Relaxed structures from a DFT study of SiCl4 adsorbed on Si-terminated NiSi2(111) precovered with 2.6 Me-amd per nm²

They can include metastable forms and reference structures, such as a clean host or a free molecule. Learned potentials proposed many of the starting structures, and made any amorphous part.

A slab (C16H36N8Ni48Si96), relaxed in rev-vdW-DF2 with the first 72 atoms held:
204
Lattice="13.3188 0 0 -6.6594 11.5344 0 0 0 30" pbc="T T F"
Si 2.22 0 6
Si 8.879 0 6
Si -1.11 1.922 6
Si 5.549 1.922 6
Si 2.22 3.845 6
Si 8.879 3.845 6
Si -1.11 5.767 6
Si 5.55 5.767 6
Si -4.44 7.69 6
Si 2.22 7.69 6
Si -1.11 9.612 6
Si 5.55 9.612 6
Ni 4.44 0 6.785
Ni 11.099 0 6.785
Ni 1.11 1.922 6.785
Ni 7.769 1.922 6.785
Ni -2.22 3.845 6.785
Ni 4.44 3.845 6.785
Ni 1.11 5.767 6.785
Ni 7.769 5.767 6.785
Ni -2.22 7.69 6.785
Ni 4.44 7.69 6.785
Ni -5.549 9.612 6.785
Ni 1.11 9.612 6.785
Si 0 0 7.57
Si 6.659 0 7.57
Si 3.33 1.922 7.57
Si 9.989 1.922 7.57
Si 0 3.845 7.57
Si 6.659 3.845 7.57
Si -3.33 5.767 7.57
Si 3.33 5.767 7.57
Si 0 7.69 7.57
Si 6.659 7.69 7.57
Si -3.33 9.612 7.57
Si 3.33 9.612 7.57
Si 4.44 0 9.139
Si 11.099 0 9.139
Si 1.11 1.922 9.139
Si 7.769 1.922 9.139
Si -2.22 3.845 9.139
Si 4.44 3.845 9.139
Si 1.11 5.767 9.139
Si 7.769 5.767 9.139
Si -2.22 7.69 9.139
Si 4.44 7.69 9.139
Si -5.549 9.612 9.139
Si 1.11 9.612 9.139
Ni 0 0 9.924
Ni 6.659 0 9.924
Ni 3.33 1.922 9.924
Ni 9.989 1.922 9.924
Ni 0 3.845 9.924
Ni 6.659 3.845 9.924
Ni -3.33 5.767 9.924
Ni 3.33 5.767 9.924
Ni 0 7.69 9.924
Ni 6.659 7.69 9.924
Ni -3.33 9.612 9.924
Ni 3.33 9.612 9.924
Si 2.22 0 10.709
Si 8.879 0 10.709
Si -1.11 1.922 10.709
Si 5.549 1.922 10.709
Si 2.22 3.845 10.709
Si 8.879 3.845 10.709
Si -1.11 5.767 10.709
Si 5.55 5.767 10.709
Si -4.44 7.69 10.709
Si 2.22 7.69 10.709
Si -1.11 9.612 10.709
Si 5.55 9.612 10.709
Si 0 0.03 12.285
Si 6.659 0.03 12.285
Si 3.326 1.972 12.291
Si 9.985 1.972 12.291
Si -0.001 3.883 12.286
Si 6.659 3.883 12.286
Si 3.328 5.756 12.285
Si 9.987 5.756 12.285
Si -0.005 7.668 12.291
Si 6.655 7.668 12.291
Si -3.331 9.609 12.284
Si 3.329 9.609 12.284
Ni 2.224 0.034 13.015
Ni 8.884 0.034 13.015
Ni -1.103 1.973 13.028
Ni 5.556 1.973 13.028
Ni 2.225 7.664 13.033
Ni 8.885 7.664 13.033
Ni -1.107 9.604 13.018
Ni 5.553 9.604 13.018
Ni 2.199 3.866 13.119
Ni 8.858 3.866 13.119
Ni -1.131 5.768 13.12
Ni 5.528 5.768 13.12
Si 4.454 0.026 13.756
Si 11.114 0.026 13.756
Si -5.535 9.607 13.757
Si 1.125 9.607 13.757
Si 1.091 1.931 13.887
Si 7.75 1.931 13.887
Si 4.412 3.842 13.934
Si 11.071 3.842 13.934
Si 1.083 5.784 13.938
Si 7.742 5.784 13.938
Si -2.239 7.695 13.891
Si 4.421 7.695 13.891
Si 2.233 0.022 15.39
Si 8.893 0.022 15.39
Si -1.119 1.963 15.439
Si 5.54 1.963 15.439
Si 2.214 7.665 15.447
Si 8.873 7.665 15.447
Si -1.095 9.606 15.395
Si 5.564 9.606 15.395
Si 2.132 3.876 15.545
Si 8.791 3.876 15.545
Si -1.196 5.751 15.546
Si 5.463 5.751 15.546
Ni 4.496 0.006 15.997
Ni 11.156 0.006 15.997
Ni -5.49 9.624 15.998
Ni 1.169 9.624 15.998
Ni 1.072 1.871 16.212
Ni 7.731 1.871 16.212
Ni -2.252 7.757 16.219
Ni 4.407 7.756 16.218
Ni 4.339 3.796 16.27
Ni 10.999 3.796 16.27
Ni 1.013 5.831 16.276
Ni 7.672 5.831 16.275
Si -3.349 9.812 16.926
Si 3.31 9.811 16.925
Si -0.023 11.352 16.924
Si 6.637 11.352 16.924
Si 3.3 1.705 16.971
Si 9.959 1.705 16.971
Si -0.055 3.813 16.997
Si 6.604 3.813 16.997
Si 3.278 5.817 17.001
Si 9.938 5.817 17.001
Si -0.023 7.926 16.976
Si 6.636 7.926 16.976
N 3.143 1.168 18.792
N 9.802 1.168 18.792
N -0.176 8.456 18.797
N 6.483 8.456 18.797
N -3.503 10.304 18.758
N 3.157 10.303 18.758
N -0.182 10.854 18.754
N 6.477 10.854 18.754
H -0.585 1.368 18.898
H 6.076 1.369 18.898
H -3.837 8.241 18.896
H 2.824 8.241 18.896
H 2.818 3.226 18.988
H 9.478 3.225 18.988
H -0.503 6.399 18.993
H 6.156 6.399 18.992
C -0.136 9.666 19.395
C 6.523 9.666 19.395
C -3.47 11.495 19.395
C 3.189 11.494 19.395
C -0.263 0.548 19.558
C 6.397 0.548 19.558
C 3.055 2.37 19.637
C 9.715 2.369 19.637
C -0.268 7.256 19.643
C 6.391 7.255 19.642
C -3.577 9.076 19.565
C 3.083 9.075 19.565
H 0.715 0.841 19.969
H 7.374 0.841 19.969
H -2.61 8.82 20.025
H 4.05 8.82 20.025
H 4.013 2.599 20.139
H 10.672 2.598 20.139
H 0.687 7.026 20.147
H 7.346 7.024 20.147
H 5.676 0.461 20.379
H 12.335 0.46 20.379
H 2.259 2.289 20.394
H 8.918 2.289 20.395
H -1.068 7.337 20.395
H 5.591 7.337 20.395
H -4.339 9.141 20.351
H 2.32 9.14 20.35
C -0.079 9.685 20.912
C 6.58 9.685 20.912
C -3.422 11.492 20.912
C 3.237 11.491 20.912
H 2.23 0.069 21.344
H 8.889 0.068 21.344
H 3.832 0.796 21.292
H 10.491 0.795 21.292
H 0.445 8.809 21.306
H 7.103 8.807 21.305
H -3 10.565 21.308
H 0.424 10.581 21.286
H 3.659 10.564 21.308
H 7.085 10.58 21.285
H -1.09 9.675 21.351
H 5.57 9.676 21.351

A slab (C16H36N8Ni48Si96), relaxed in rev-vdW-DF2 with the first 72 atoms held:
204
Lattice="13.3188 0 0 -6.6594 11.5344 0 0 0 30" pbc="T T F"
Si 2.22 0 6
Si 8.879 0 6
Si -1.11 1.922 6
Si 5.549 1.922 6
Si 2.22 3.845 6
Si 8.879 3.845 6
Si -1.11 5.767 6
Si 5.55 5.767 6
Si -4.44 7.69 6
Si 2.22 7.69 6
Si -1.11 9.612 6
Si 5.55 9.612 6
Ni 4.44 0 6.785
Ni 11.099 0 6.785
Ni 1.11 1.922 6.785
Ni 7.769 1.922 6.785
Ni -2.22 3.845 6.785
Ni 4.44 3.845 6.785
Ni 1.11 5.767 6.785
Ni 7.769 5.767 6.785
Ni -2.22 7.69 6.785
Ni 4.44 7.69 6.785
Ni -5.549 9.612 6.785
Ni 1.11 9.612 6.785
Si 0 0 7.57
Si 6.659 0 7.57
Si 3.33 1.922 7.57
Si 9.989 1.922 7.57
Si 0 3.845 7.57
Si 6.659 3.845 7.57
Si -3.33 5.767 7.57
Si 3.33 5.767 7.57
Si 0 7.69 7.57
Si 6.659 7.69 7.57
Si -3.33 9.612 7.57
Si 3.33 9.612 7.57
Si 4.44 0 9.139
Si 11.099 0 9.139
Si 1.11 1.922 9.139
Si 7.769 1.922 9.139
Si -2.22 3.845 9.139
Si 4.44 3.845 9.139
Si 1.11 5.767 9.139
Si 7.769 5.767 9.139
Si -2.22 7.69 9.139
Si 4.44 7.69 9.139
Si -5.549 9.612 9.139
Si 1.11 9.612 9.139
Ni 0 0 9.924
Ni 6.659 0 9.924
Ni 3.33 1.922 9.924
Ni 9.989 1.922 9.924
Ni 0 3.845 9.924
Ni 6.659 3.845 9.924
Ni -3.33 5.767 9.924
Ni 3.33 5.767 9.924
Ni 0 7.69 9.924
Ni 6.659 7.69 9.924
Ni -3.33 9.612 9.924
Ni 3.33 9.612 9.924
Si 2.22 0 10.709
Si 8.879 0 10.709
Si -1.11 1.922 10.709
Si 5.549 1.922 10.709
Si 2.22 3.845 10.709
Si 8.879 3.845 10.709
Si -1.11 5.767 10.709
Si 5.55 5.767 10.709
Si -4.44 7.69 10.709
Si 2.22 7.69 10.709
Si -1.11 9.612 10.709
Si 5.55 9.612 10.709
Si 6.656 0.011 12.281
Si 3.337 1.932 12.307
Si 9.995 1.931 12.276
Si 0.02 3.84 12.28
Si 6.656 3.842 12.283
Si -3.338 5.798 12.289
Si 3.352 5.781 12.293
Si 0.015 7.705 12.29
Si 6.657 7.695 12.271
Si 3.344 9.634 12.3
Si -3.329 9.652 12.285
Si -6.637 11.528 12.28
Ni -1.087 1.908 13.03
Ni 8.873 3.856 12.991
Ni -1.095 5.76 13.012
Ni -4.465 7.748 13.013
Ni 2.212 0.014 13.108
Ni 8.864 0.038 13.062
Ni 5.563 1.914 13.092
Ni 2.225 3.869 13.072
Ni 5.572 5.761 13.087
Ni 2.24 7.706 13.057
Ni -1.106 9.625 13.065
Ni 5.584 9.607 13.066
Si 11.091 3.836 13.757
Si 7.813 5.789 13.844
Si -2.243 7.69 13.77
Si 1.117 9.631 13.839
Si 4.443 11.523 13.789
Si 4.429 0.006 13.895
Si 1.116 1.945 13.906
Si 7.775 1.962 13.935
Si 4.442 3.837 13.863
Si 1.112 5.793 13.864
Si 4.46 7.695 13.855
Si -5.545 9.633 14.02
Si 12.223 1.878 15.414
Si 8.903 3.854 15.393
Si -1.117 5.729 15.384
Si -4.436 7.748 15.431
Si 8.844 0.038 15.472
Si 5.557 1.908 15.511
Si 2.23 3.898 15.484
Si 5.599 5.767 15.471
Si 2.257 7.722 15.463
Si -1.116 9.625 15.452
Si 5.582 9.59 15.497
Si 2.198 0.038 15.554
Ni 11.101 3.765 16.002
Ni -2.236 7.62 16.009
Ni 4.415 11.485 16.039
Ni 7.913 5.795 16.114
Ni 1.1 9.639 16.133
Ni 1.074 2.01 16.225
Ni 4.464 3.853 16.157
Ni 1.068 5.848 16.171
Ni 4.487 7.665 16.154
Ni -2.227 11.51 16.209
Ni 7.787 2.016 16.279
Ni -5.54 9.631 16.398
Si 10.118 1.874 16.928
Si -0.148 3.971 16.949
Si 3.298 5.779 16.935
Si -0.143 7.776 16.896
Si 3.333 9.603 16.92
Si 6.688 0.043 16.98
Si 13.154 0.136 17.038
Si 3.32 1.942 16.964
Si 6.699 4.063 16.994
Si -3.139 5.664 16.956
Si 6.7 7.513 17.024
Si -3.149 9.47 17.03
N -0.367 8.188 18.714
N 12.664 0.643 18.826
N 10.49 1.632 18.774
N -0.475 4.389 18.761
N 6.346 4.563 18.792
N -2.613 5.47 18.794
N 6.324 6.97 18.808
N -2.517 9.261 18.833
H 5.992 2.5 18.888
H 1.548 3.871 18.895
H 1.424 7.12 18.851
H 5.914 9.013 18.926
H 8.806 2.838 18.985
H 9.027 6.689 19.009
H 1.394 0.48 19.149
H -4.496 9.736 19.211
C 11.495 0.994 19.401
C -1.564 4.875 19.394
C 6.255 5.762 19.408
C -1.342 8.863 19.36
C 0.847 7.831 19.463
C 9.352 2.09 19.581
C 5.999 3.362 19.573
C 0.698 4.037 19.575
C 5.986 8.154 19.611
H 1.491 8.711 19.637
C 0.465 0.335 19.723
C 9.679 6.077 19.651
H 8.639 1.275 19.799
C -3.538 9.771 19.752
H 4.995 3.446 20.016
H -3.353 10.823 20.038
H 0.552 3.107 20.149
H 9.039 5.322 20.141
H 5.01 8.043 20.11
H -6.215 10.831 20.096
H 0.972 4.85 20.265
H 6.734 3.144 20.367
H -3.2 6.731 20.421
H 0.614 7.343 20.423
H 6.76 8.388 20.364
H 9.681 2.555 20.524
H 0.497 1.016 20.588
H -3.633 9.155 20.661
C -1.072 9.224 20.808
C 11.287 0.634 20.859
C -1.587 4.781 20.906
C 6.008 5.753 20.901
H -0.014 9.471 20.947
H 10.242 0.347 21.029
H 4.923 5.772 21.108
H -1.66 10.093 21.116
H 5.263 11.323 21.146
H -0.982 3.941 21.264
H -2.609 4.651 21.28
H 6.417 4.856 21.374
H -1.182 5.698 21.369
H 6.451 6.628 21.388
H 11.514 1.472 21.54
H -1.311 8.393 21.494

A slab (C16H36N8Ni48Si96), relaxed in rev-vdW-DF2 with the first 72 atoms held:
204
Lattice="13.3188 0 0 -6.6594 11.5344 0 0 0 30" pbc="T T F"
Si 2.22 0 6
Si 8.879 0 6
Si -1.11 1.922 6
Si 5.549 1.922 6
Si 2.22 3.845 6
Si 8.879 3.845 6
Si -1.11 5.767 6
Si 5.55 5.767 6
Si -4.44 7.69 6
Si 2.22 7.69 6
Si -1.11 9.612 6
Si 5.55 9.612 6
Ni 4.44 0 6.785
Ni 11.099 0 6.785
Ni 1.11 1.922 6.785
Ni 7.769 1.922 6.785
Ni -2.22 3.845 6.785
Ni 4.44 3.845 6.785
Ni 1.11 5.767 6.785
Ni 7.769 5.767 6.785
Ni -2.22 7.69 6.785
Ni 4.44 7.69 6.785
Ni -5.549 9.612 6.785
Ni 1.11 9.612 6.785
Si 0 0 7.57
Si 6.659 0 7.57
Si 3.33 1.922 7.57
Si 9.989 1.922 7.57
Si 0 3.845 7.57
Si 6.659 3.845 7.57
Si -3.33 5.767 7.57
Si 3.33 5.767 7.57
Si 0 7.69 7.57
Si 6.659 7.69 7.57
Si -3.33 9.612 7.57
Si 3.33 9.612 7.57
Si 4.44 0 9.139
Si 11.099 0 9.139
Si 1.11 1.922 9.139
Si 7.769 1.922 9.139
Si -2.22 3.845 9.139
Si 4.44 3.845 9.139
Si 1.11 5.767 9.139
Si 7.769 5.767 9.139
Si -2.22 7.69 9.139
Si 4.44 7.69 9.139
Si -5.549 9.612 9.139
Si 1.11 9.612 9.139
Ni 0 0 9.924
Ni 6.659 0 9.924
Ni 3.33 1.922 9.924
Ni 9.989 1.922 9.924
Ni 0 3.845 9.924
Ni 6.659 3.845 9.924
Ni -3.33 5.767 9.924
Ni 3.33 5.767 9.924
Ni 0 7.69 9.924
Ni 6.659 7.69 9.924
Ni -3.33 9.612 9.924
Ni 3.33 9.612 9.924
Si 2.22 0 10.709
Si 8.879 0 10.709
Si -1.11 1.922 10.709
Si 5.549 1.922 10.709
Si 2.22 3.845 10.709
Si 8.879 3.845 10.709
Si -1.11 5.767 10.709
Si 5.55 5.767 10.709
Si -4.44 7.69 10.709
Si 2.22 7.69 10.709
Si -1.11 9.612 10.709
Si 5.55 9.612 10.709
Si 3.329 1.933 12.289
Si 9.99 1.926 12.286
Si 0.005 3.856 12.278
Si 6.664 3.86 12.284
Si -3.332 5.806 12.297
Si 3.335 5.804 12.28
Si 0.011 7.721 12.287
Si 6.651 7.722 12.279
Si -3.327 9.624 12.281
Si 3.34 9.615 12.301
Si 0 11.52 12.288
Si 6.663 11.518 12.287
Ni 5.556 1.91 13.035
Ni 12.215 1.908 13.02
Ni 2.213 3.892 13.046
Ni -1.083 5.794 12.99
Ni 5.557 5.798 13.041
Ni -4.432 11.53 13.024
Ni 8.882 0.001 13.061
Ni 8.881 3.865 13.058
Ni 2.225 7.697 13.081
Ni 8.85 7.735 13.062
Ni -1.127 9.616 13.115
Ni 5.553 9.617 13.134
Si 4.447 3.857 13.747
Si 1.123 1.924 13.784
Si 7.766 1.919 13.833
Si -2.189 3.866 13.765
Si 7.764 5.8 13.843
Si 4.418 0.013 13.907
Si 11.089 0.007 13.896
Si 1.088 5.799 13.946
Si -2.245 7.665 13.855
Si 4.427 7.689 13.927
Si 1.107 9.611 13.866
Si -5.546 9.652 13.982
Si -1.074 1.905 15.402
Si 5.563 1.907 15.432
Si 2.211 3.901 15.441
Si 8.868 3.866 15.433
Si -1.111 5.756 15.393
Si 5.571 5.801 15.443
Si 2.228 0.016 15.458
Si 2.186 7.691 15.515
Si 8.813 7.755 15.486
Si -1.155 9.603 15.51
Si 2.196 11.52 15.469
Si 5.529 9.615 15.563
Ni 1.162 1.961 16.034
Ni -2.152 3.818 16.008
Ni 4.481 3.863 15.981
Ni 7.779 1.938 16.127
Ni 7.778 5.798 16.147
Ni -2.316 7.583 16.116
Ni 4.417 0.017 16.233
Ni 11.072 0.054 16.212
Ni 1.066 9.606 16.164
Ni 1.05 5.772 16.298
Ni 4.4 7.644 16.252
Ni -5.549 9.707 16.351
Si 6.654 0.044 16.95
Si 3.324 2.106 16.917
Si 9.992 2.094 16.914
Si 6.633 3.859 16.898
Si -0.015 0.256 17.036
Si -0.025 3.699 16.977
Si 9.998 5.54 16.968
Si 3.309 5.611 16.986
Si 6.663 7.695 16.987
Si -0.209 7.757 17.01
Si -3.204 9.534 17.045
Si 3.297 9.635 16.966
N 9.724 2.527 18.72
N 3.289 2.684 18.741
H 9.433 0.455 18.803
N -0.281 0.83 18.844
N -0.163 3.224 18.814
N 9.672 4.928 18.757
N 3.563 5.058 18.797
N -0.5 8.347 18.805
H 9.252 6.958 18.907
H 1.426 7.563 18.931
N -2.725 9.256 18.878
H 2.542 0.765 19.017
H -0.409 5.29 18.967
H 5.841 10.352 19.027
H 3.66 7.126 19.095
H -4.768 9.565 19.128
C 9.638 3.72 19.349
C 3.665 3.83 19.346
C -0.177 2.034 19.447
C -1.559 8.879 19.449
C 9.416 1.313 19.492
C 3.175 1.477 19.57
C -0.185 4.443 19.634
C 9.382 6.103 19.585
C 3.939 6.209 19.633
C 0.728 8.112 19.579
H 4.149 0.983 19.738
C 6.112 11.19 19.688
H 5.03 6.269 19.794
C -3.869 9.521 19.763
H 8.412 1.366 19.944
H 1.217 9.06 19.863
H 0.796 4.651 20.102
H 8.446 5.986 20.156
H 10.163 1.111 20.278
H -3.109 6.347 20.277
H -3.78 10.483 20.294
H 6.991 10.879 20.278
H -0.961 4.4 20.416
H 5.266 11.36 20.372
H 2.694 1.688 20.538
H 0.551 7.5 20.479
H -4.016 8.72 20.505
H 3.422 6.191 20.606
C 4.268 3.735 20.731
C 9.42 3.697 20.848
H 5.091 4.453 20.833
H 4.67 2.734 20.916
C -1.41 9.079 20.943
C -0.098 2.06 20.961
H 8.339 3.739 21.073
H -0.436 9.534 21.168
H 9.812 2.785 21.306
H 0.562 2.867 21.302
H 9.891 4.557 21.336
H 0.282 1.116 21.362
H -1.089 2.239 21.412
H -2.184 9.732 21.354
H 3.534 3.962 21.524
H -1.451 8.118 21.484

A slab (C16Cl4H36N8Ni48Si97), relaxed in rev-vdW-DF2 with the first 72 atoms held:
209
Lattice="13.3188 0 0 -6.6594 11.5344 0 0 0 30" pbc="T T F"
Si 2.22 0 6
Si 8.879 0 6
Si -1.11 1.922 6
Si 5.549 1.922 6
Si 2.22 3.845 6
Si 8.879 3.845 6
Si -1.11 5.767 6
Si 5.55 5.767 6
Si -4.44 7.69 6
Si 2.22 7.69 6
Si -1.11 9.612 6
Si 5.55 9.612 6
Ni 4.44 0 6.785
Ni 11.099 0 6.785
Ni 1.11 1.922 6.785
Ni 7.769 1.922 6.785
Ni -2.22 3.845 6.785
Ni 4.44 3.845 6.785
Ni 1.11 5.767 6.785
Ni 7.769 5.767 6.785
Ni -2.22 7.69 6.785
Ni 4.44 7.69 6.785
Ni -5.549 9.612 6.785
Ni 1.11 9.612 6.785
Si 0 0 7.57
Si 6.659 0 7.57
Si 3.33 1.922 7.57
Si 9.989 1.922 7.57
Si 0 3.845 7.57
Si 6.659 3.845 7.57
Si -3.33 5.767 7.57
Si 3.33 5.767 7.57
Si 0 7.69 7.57
Si 6.659 7.69 7.57
Si -3.33 9.612 7.57
Si 3.33 9.612 7.57
Si 4.44 0 9.139
Si 11.099 0 9.139
Si 1.11 1.922 9.139
Si 7.769 1.922 9.139
Si -2.22 3.845 9.139
Si 4.44 3.845 9.139
Si 1.11 5.767 9.139
Si 7.769 5.767 9.139
Si -2.22 7.69 9.139
Si 4.44 7.69 9.139
Si -5.549 9.612 9.139
Si 1.11 9.612 9.139
Ni 0 0 9.924
Ni 6.659 0 9.924
Ni 3.33 1.922 9.924
Ni 9.989 1.922 9.924
Ni 0 3.845 9.924
Ni 6.659 3.845 9.924
Ni -3.33 5.767 9.924
Ni 3.33 5.767 9.924
Ni 0 7.69 9.924
Ni 6.659 7.69 9.924
Ni -3.33 9.612 9.924
Ni 3.33 9.612 9.924
Si 2.22 0 10.709
Si 8.879 0 10.709
Si -1.11 1.922 10.709
Si 5.549 1.922 10.709
Si 2.22 3.845 10.709
Si 8.879 3.845 10.709
Si -1.11 5.767 10.709
Si 5.55 5.767 10.709
Si -4.44 7.69 10.709
Si 2.22 7.69 10.709
Si -1.11 9.612 10.709
Si 5.55 9.612 10.709
Si -0.02 0.033 12.291
Si 3.325 1.942 12.286
Si 10.018 1.925 12.285
Si -0.013 3.87 12.285
Si 6.68 3.851 12.286
Si -3.291 5.767 12.292
Si 3.309 5.8 12.291
Si 0.027 7.691 12.286
Si 6.654 7.711 12.286
Si -3.31 9.618 12.287
Si 3.317 9.637 12.284
Si 0.038 11.533 12.292
Ni 2.205 0.02 13.017
Ni 5.574 1.92 13.016
Ni 8.914 3.831 13.031
Ni 2.19 3.867 13.03
Ni 5.536 5.786 13.015
Ni -4.417 7.689 13.015
Ni -1.076 9.597 13.031
Ni 5.518 9.636 13.03
Ni 8.903 0.021 13.114
Ni -1.103 1.954 13.119
Ni -1.086 5.789 13.118
Ni 2.226 7.72 13.115
Si 4.424 3.847 13.752
Si 7.779 5.756 13.751
Si 7.753 9.615 13.752
Si -2.211 11.523 13.753
Si 11.122 0.021 13.937
Si 1.12 1.944 13.889
Si 7.783 1.941 13.884
Si -2.214 3.876 13.938
Si 1.134 5.786 13.936
Si -2.209 7.709 13.888
Si 4.45 7.71 13.885
Si 1.116 9.643 13.934
Si 5.557 1.902 15.392
Si 8.915 3.839 15.447
Si 2.197 3.868 15.446
Si 5.53 5.763 15.39
Si 8.883 7.672 15.393
Si -1.079 9.604 15.448
Si 5.522 9.638 15.446
Si -4.46 11.532 15.393
Si 8.947 0.067 15.539
Si -1.085 2.016 15.545
Si -1.043 5.833 15.543
Si 2.245 7.781 15.54
Ni 4.417 3.789 15.991
Ni 7.736 5.721 15.99
Ni 7.74 9.56 15.991
Ni -2.252 11.488 15.993
Ni 1.178 1.925 16.214
Ni 7.741 1.982 16.207
Ni -2.258 7.748 16.213
Ni 4.506 7.691 16.208
Ni 11.197 0.062 16.272
Ni -2.216 3.963 16.275
Ni 1.213 5.826 16.27
Ni 1.113 9.73 16.266
Si 3.508 1.848 16.928
Si 6.513 3.956 16.912
Si 6.832 7.614 16.922
Si -3.487 9.73 16.918
Si 6.477 0.139 16.973
Si 9.981 1.99 17
Si 0.065 3.873 17.005
Si 3.548 5.673 16.97
Si 9.801 5.905 16.98
Si -0.008 7.756 16.989
Si 3.388 9.638 17.003
Si -6.453 11.445 16.972
N 6.163 4.303 18.741
N -3.855 10.1 18.743
N 6.089 0.532 18.79
N 4 1.713 18.76
N 4.099 5.522 18.784
N 9.384 6.269 18.801
N 7.312 7.481 18.755
N -5.934 11.294 18.791
H 2.386 3.038 18.91
H 8.12 3.574 18.89
H 5.676 8.784 18.879
H -1.866 9.477 18.896
H 12.427 1.072 18.991
H -2.011 5.474 19.025
H 2.511 6.862 18.979
H 1.379 11.326 18.99
C 5.015 1.084 19.394
C 5.116 4.869 19.381
C 8.32 6.849 19.396
C -4.908 10.649 19.386
C 7.256 3.745 19.55
C -2.753 9.546 19.543
C 7.178 0.018 19.638
C 13.048 0.435 19.639
C 2.972 2.383 19.572
C 3.105 6.203 19.628
C 6.282 8.163 19.557
C -2.879 5.705 19.659
H -2.967 8.524 19.892
H 2.262 1.67 20.017
H 6.994 2.768 19.984
H 5.591 7.455 20.037
H 10.126 4.759 20.136
H 2.403 5.496 20.104
H 0.241 10.616 20.148
H 5.709 11.254 20.134
Cl 0.124 7.761 20.266
H 6.716 8.814 20.325
H 7.504 0.754 20.39
H 0.198 1.08 20.398
H 3.407 2.997 20.37
H 7.561 4.421 20.356
H -2.554 6.412 20.436
H 3.571 6.831 20.405
H -2.504 10.171 20.407
C 4.983 1.02 20.91
C 5.103 4.808 20.898
C 8.301 6.823 20.914
C -4.921 10.574 20.902
H 5.403 0.077 21.276
H 3.97 1.122 21.305
H 5.602 3.909 21.27
H 4.082 4.821 21.294
H 5.628 5.671 21.337
H 8.649 5.857 21.299
H 7.308 7.018 21.324
H -4.332 7.578 21.33
H -4.423 9.67 21.265
H -5.942 10.585 21.297
H 5.59 1.824 21.358
H -4.397 11.433 21.351
Si 0.221 7.883 22.313
Cl 1.504 9.39 22.884
Cl 0.88 6.11 23.134
Cl -1.651 8.312 23.087
